Relaxed structures: LaOs on amorphous SiO2

The learned potential PET-MAD made the oxide and the electrode by melting and quenching. DFT then relaxed the atoms toward forces of 0.1 eV/Å.

A periodic stack of oxide and electrode (La24O68Os24Si34), relaxed in r2SCAN:
150
Lattice="10.5 0 0 0 10.5 0 0 0 26.9871" pbc="T T T"
Si 7.482 9.142 0.13
O 6.936 7.609 0.291
O 5.548 5.281 0.587
O 2.213 7.386 0.581
Si 3.466 8.351 0.945
Si 5.201 3.753 0.993
O 9.282 3.89 1.153
O 6.644 3.068 1.277
Si 0.192 4.693 1.311
Si 6.015 6.683 1.254
O 1.475 3.741 1.592
O 4.663 7.489 1.608
O 7.934 9.693 1.576
Si 8.095 3.161 1.998
O 3.125 9.515 2.004
O 4.128 3.699 2.224
O 8.586 1.667 2.281
O 2.536 1.516 2.41
Si 2.628 3.123 2.545
O 0.017 5.718 2.55
O 6.884 6.34 2.586
Si 8.428 0.146 2.778
Si 2.878 0.117 3.154
O 9.87 10.123 3.231
O 7.861 3.987 3.383
Si 7.455 5.485 3.832
O 7.422 0.108 4.046
Si 10.362 6.309 4.037
O 4.136 0.426 4.138
O 2.318 3.536 4.077
O 0.322 7.838 4.06
O 1.748 10.063 4.155
Si 0.284 9.424 4.355
O 8.784 6.176 4.471
O 5.014 7.738 4.612
O 6.242 5.373 4.943
O 0.849 5.512 5.051
Si 2.167 4.601 5.269
O 3.535 5.513 5.307
Si 4.945 6.264 5.344
Si 7.21 0.239 5.647
Si 4.316 0.603 5.746
O 5.856 1.11 5.938
O 10.263 9.649 5.856
Si 5.37 8.498 6.043
O 6.835 9.185 6.152
O 3.242 1.549 6.445
O 4.244 9.591 6.42
O 8.447 0.839 6.471
O 0.561 1.582 6.524
O 1.972 3.824 6.671
O 5.24 7.027 6.843
Si 10.027 0.351 7.029
Si 1.92 2.232 7.14
La 6.483 5.135 8.455
O 1.953 2.23 8.744
La 8.828 8.408 8.805
La 2.708 7.67 9.071
La 0.327 4.633 9.5
La 7.745 1.814 9.708
La 0.942 0.375 10.29
Os 8.114 5.602 10.285
La 3.712 3.257 10.404
Os 0.458 7.151 10.623
La 4.812 10.34 11.24
Os 8.604 7.981 11.348
Os 6.751 3.801 11.386
Os 8.143 10.316 11.476
Os 2.239 5.63 11.62
Os 2.99 8.101 11.657
La 5.611 6.474 12.004
Os 2.31 1.296 12.504
Os 6.771 1.404 12.751
Os 1.469 3.674 12.792
La 9.319 5.612 13.075
La 0.756 9.073 13.178
La 9.557 1.973 13.354
Os 6.967 3.769 13.924
La 4.175 3.087 13.969
La 7.925 8.91 14.44
La 3.005 6.529 14.569
La 4.398 9.947 14.724
Os 1.066 4.48 15.124
Os 6.119 5.785 15.173
Os 6.881 1.429 15.297
Os 0.051 6.752 15.664
La 1.573 1.407 15.836
Os 0.404 9.223 16.047
Os 8.223 6.545 16.146
Os 9.054 0.428 16.151
Os 5.858 3.591 16.412
La 8.997 3.767 16.376
Os 2.919 3.878 16.684
Os 5.762 7.836 16.739
Os 4.566 1.318 16.808
Os 4.335 5.849 17.048
Os 6.482 10.086 17.14
La 1.36 5.956 18.095
La 9.116 8.674 18.244
La 3.283 9.346 18.344
La 7.401 1.629 18.511
La 6.716 5.824 18.676
La 3.814 2.693 19.028
O 8.785 6.698 19.795
O 2.919 0.541 20.223
Si 1.066 8.333 20.409
O 1.196 2.433 20.545
O 10.47 4.738 20.462
O 10.159 9.337 20.845
Si 9.727 6.151 20.946
Si 2.053 1.24 21.341
O 0.535 7.014 21.344
Si 0.276 3.459 21.394
O 9.36 2.796 21.711
O 6.853 2.606 22.243
O 0.967 0.5 22.343
O 3.039 2.189 22.295
O 8.832 5.799 22.252
Si 10.119 10.061 22.292
O 8.713 0.419 22.353
Si 8.343 1.955 22.605
O 1.015 3.75 22.828
O 6.6 7.185 22.928
O 3.804 7.393 23.017
O 3.375 4.778 23.178
Si 2.538 3.386 23.276
Si 7.827 6.213 23.422
O 10 9.121 23.619
Si 6.826 3.282 23.777
Si 5.268 7.59 23.761
O 7.154 4.842 23.947
Si 3.459 6.137 24.051
O 8.173 2.4 24.188
O 5.457 9.06 24.386
O 5.435 2.973 24.475
O 8.651 7.001 24.564
O 2.794 2.858 24.794
O 4.891 6.393 24.851
Si 9.532 8.312 24.946
O 2.243 6.226 25.099
O 4.304 0.761 25.302
Si 4.234 2.362 25.356
Si 4.981 9.869 25.71
O 0.355 7.874 25.753
O 8.643 9.188 25.992
Si 1.342 6.756 26.344
O 3.901 8.989 26.514
O 6.277 10.117 26.637
O 4.436 2.914 26.845
O 0.488 5.519 26.945

A periodic stack of oxide and electrode (La24O68Os24Si34), relaxed in r2SCAN:
150
Lattice="10.5 0 0 0 10.5 0 0 0 27.6261" pbc="T T T"
Si 3.476 0.834 0.009
O 4.906 1.453 0.522
Si 9.196 7.393 1.078
O 2.798 0.257 1.35
O 7.748 8.06 1.37
Si 6.258 8.671 1.395
O 10.267 8.412 1.69
O 9.558 5.966 1.781
Si 5.372 1.15 2.044
O 6.068 10.18 2.066
O 5.432 7.556 2.227
O 0.662 0.152 2.47
O 6.05 2.482 2.761
O 1.597 5.65 2.825
Si 2.207 0.609 2.875
Si 10.252 9.439 2.912
Si 10.488 5.424 3.018
O 4.035 1.429 3.087
O 10.267 3.839 3.195
O 3.79 4.121 3.165
O 8.736 9.883 3.358
O 1.64 1.999 3.6
Si 4.694 2.889 3.656
Si 5.296 7.075 3.745
Si 2.82 5.277 3.841
O 3.792 6.571 3.983
O 2.761 9.977 3.962
O 9.346 1.713 4.228
Si 0.211 2.606 4.161
O 6.354 5.958 4.337
O 0.392 8.795 4.25
O 10.017 6.209 4.357
Si 8.574 0.369 4.649
O 5.626 8.384 4.667
O 6.996 0.545 5.036
O 4.906 3.035 5.238
O 2.257 4.866 5.283
Si 3.04 9.902 5.551
O 0.502 3.009 5.685
O 4.263 0.481 5.817
Si 0.205 9.24 5.791
Si 6.804 5.873 5.914
Si 9.874 6.42 5.948
O 9.388 10.197 5.91
Si 5.859 0.478 6.207
O 8.269 6.445 6.241
Si 5.254 8.287 6.246
O 3.648 8.546 6.278
O 1.565 10.034 6.275
O 6.76 4.353 6.448
O 10.442 7.833 6.536
Si 1.389 4.125 6.56
Si 5.537 3.294 6.738
O 0.098 5.269 6.8
O 5.752 6.835 6.771
O 6.017 9.535 7
O 6.132 1.783 7.14
O 4.671 3.832 7.937
La 9.639 4.435 9.236
La 2.875 3.307 9.565
La 7.335 1.423 9.753
La 0.874 0.356 9.893
La 6.057 5.065 9.963
La 8.511 8.338 9.981
La 4.4 8.975 10.006
La 1.464 7.251 11.255
Os 8.99 5.545 11.39
Os 6.521 7.451 11.449
Os 10.055 2.804 11.538
Os 3.653 0.548 11.561
Os 9.458 0.377 11.816
Os 1.251 4.498 11.792
Os 7.522 2.938 11.853
Os 5.033 2.704 11.973
Os 3.683 4.723 12.127
Os 4.327 7.162 12.55
Os 0.955 9.672 12.694
La 6.173 10.25 12.806
La 9.058 7.938 13.373
Os 3.322 9.261 13.418
La 2.012 1.849 13.505
La 6.742 5.146 13.488
La 10.085 4.487 14.299
La 8.798 1.26 14.546
La 2.643 6.225 14.654
La 4.883 2.762 15.169
La 5.733 7.583 15.559
Os 3.936 10.034 15.685
La 0.776 9.357 15.889
Os 6.393 0.13 16.029
Os 8.945 6.577 16.147
Os 8.146 8.887 16.306
Os 0.448 2.208 16.426
Os 2.68 1.426 16.636
Os 7.113 4.857 16.593
Os 2.468 4.136 16.796
Os 7.143 2.305 16.968
Os 0.653 5.789 17.039
Os 4.68 5.217 17.067
Os 9.362 3.675 17.491
La 2.644 7.184 18.249
La 8.88 0.592 18.368
La 5.281 10.276 18.451
La 8.502 6.503 18.757
La 5.375 3.503 18.915
La 1.095 3.46 19.174
O 7.275 10.119 20.142
Si 0.15 9.011 20.207
O 6.7 7.627 20.849
O 0.079 0.087 20.933
O 9.205 8.389 20.95
O 1.432 8.377 21.155
Si 7.685 8.978 21.161
O 4.111 8.031 21.55
O 5.076 5.54 21.571
O 2.513 6.037 21.625
Si 5.477 7.134 21.786
Si 2.558 7.645 21.994
O 0.955 2.192 22.151
O 3.192 3.599 22.252
Si 3.68 5.141 22.339
Si 0.383 0.664 22.39
O 7.41 9.322 22.748
Si 1.867 3.14 23.103
O 5.939 7.292 23.331
O 1.39 10.314 23.405
O 9.669 0.562 23.525
O 1.035 4.465 23.562
O 2.436 7.735 23.617
O 3.864 5.587 23.893
Si 6.833 8.473 24.001
O 2.307 2.365 24.443
Si 0.22 10.32 24.588
Si 3.106 6.763 24.746
O 8.007 7.784 24.87
O 10.015 6.076 24.982
O 5.864 9.336 24.985
Si 0.759 5.037 25.076
O 10.35 8.855 25.17
Si 9.455 7.519 25.521
O 1.991 5.96 25.606
O 0.556 0.893 25.772
Si 1.48 2.242 25.844
O 4.008 7.636 25.753
O 0.659 3.666 25.992
Si 4.82 8.979 26.184
O 3.78 10.192 26.51
O 2.556 2.016 27.019
O 9.363 7.32 27.11
O 5.679 8.709 27.522
